Relaxed crystal structures

Ca3ErPd4 (P4/mmm), relaxed in r2SCAN:
{"group": "P4/mmm", "cell": {"a": 3.481, "c": 14.108}, "sites": [["Ca", "1a", 0, 0, 0], ["Ca", "2g", 0, 0, 0.2498], ["Er", "1b", 0, 0, 0.5], ["Pd", "2h", 0.5, 0.5, 0.1256], ["Pd", "2h", 0.5, 0.5, 0.389]]}

Ca3ErPd4 (Im-3m), relaxed in r2SCAN:
{"group": "Im-3m", "cell": {"a": 6.959}, "sites": [["Er", "2a", 0, 0, 0], ["Ca", "6b", 0, 0.5, 0.5], ["Pd", "8c", 0.25, 0.25, 0.25]]}

TaPd9Sn2 (P4/mmm), relaxed in r2SCAN:
{"group": "P4/mmm", "cell": {"a": 3.972, "c": 11.98}, "sites": [["Ta", "1a", 0, 0, 0], ["Pd", "1c", 0.5, 0.5, 0], ["Pd", "2e", 0, 0.5, 0.5], ["Pd", "2h", 0.5, 0.5, 0.3287], ["Pd", "4i", 0, 0.5, 0.1578], ["Sn", "2g", 0, 0, 0.3353]]}

Pd2Ag (Immm), relaxed in r2SCAN:
{"group": "Immm", "cell": {"a": 2.776, "b": 4.028, "c": 8.397}, "sites": [["Ag", "2a", 0, 0, 0], ["Pd", "4i", 0, 0, 0.3323]]}
